Relaxed structures: Fm-3m BaSe(100) on P213 RuGe(100)

1 cell of BaSe(100) on 1 of RuGe(100), with [01-1] along [010]; the film is strained by +3.6% and +3.6% in the plane and −1.1% along its normal. The learned potential PET-MAD placed the film on the substrate, for up to three pairs of terminations. DFT then relaxed up to 6 Å on each side of the interface, with the rest of the substrate held and the rest of the film rigid, and the same atoms of each slab alone.

The interface (6 Ba, 20 Ge, 20 Ru and 6 Se atoms), relaxed in r2SCAN+rVV10:
52
Lattice="4.8428 0 0 0 4.8428 0 0 0 56" pbc="T T F"
Ge 0.853 3.149 7.298
Ru 1.576 0.739 7.397
Ge 3.991 0.745 8.023
Ru 3.17 3.103 8.282
Ru 0.627 4.194 9.602
Ge 1.654 1.68 9.688
Ge 3.212 4.062 10.55
Ru 4.229 1.804 10.71
Ru 1.807 0.633 11.941
Ge 0.792 3.213 12.125
Ge 4.051 0.792 12.962
Ru 3.042 3.042 13.133
Ru 0.621 4.222 14.375
Ge 1.629 1.629 14.546
Ge 3.213 4.051 15.384
Ru 4.222 1.8 15.555
Ru 1.8 0.621 16.797
Ge 0.792 3.213 16.968
Ge 4.051 0.792 17.805
Ru 3.042 3.042 17.976
Ru 0.621 4.222 19.218
Ge 1.629 1.629 19.389
Ge 3.213 4.051 20.227
Ru 4.222 1.8 20.398
Ru 1.8 0.621 21.639
Ge 0.792 3.213 21.81
Ge 4.051 0.792 22.648
Ru 3.042 3.042 22.819
Ru 0.621 4.222 24.061
Ge 1.629 1.629 24.232
Ge 3.212 4.058 25.081
Ru 4.222 1.79 25.231
Ru 1.801 0.633 26.465
Ge 0.757 3.223 26.641
Ge 4.038 0.811 27.557
Ru 3.022 3.072 27.556
Ru 0.749 4.243 28.875
Ge 1.54 1.756 29.232
Ge 3.247 4.166 29.779
Ru 3.967 1.798 30.032
Ba 1.173 4.034 32.411
Se 3.726 1.61 32.553
Ba 3.652 1.61 35.727
Se 1.239 4.033 35.708
Se 3.661 1.611 38.98
Ba 1.239 4.033 38.98
Ba 3.661 1.611 42.248
Se 1.239 4.033 42.248
Se 3.657 1.615 45.529
Ba 1.244 4.038 45.536
Ba 3.662 1.613 48.717
Se 1.237 4.036 48.745

The strained slab of Fm-3m BaSe(100) alone (6 Ba and 6 Se atoms), relaxed in r2SCAN+rVV10:
12
Lattice="4.8428 0 0 0 4.8428 0 0 0 30.24" pbc="T T F"
Se 3.65 1.605 6.97
Ba 1.23 4.025 7.011
Ba 3.651 1.603 10.202
Se 1.229 4.025 10.204
Se 3.651 1.601 13.485
Ba 1.23 4.023 13.485
Ba 3.651 1.601 16.753
Se 1.23 4.023 16.753
Se 3.648 1.605 20.034
Ba 1.235 4.028 20.041
Ba 3.652 1.603 23.222
Se 1.228 4.026 23.25
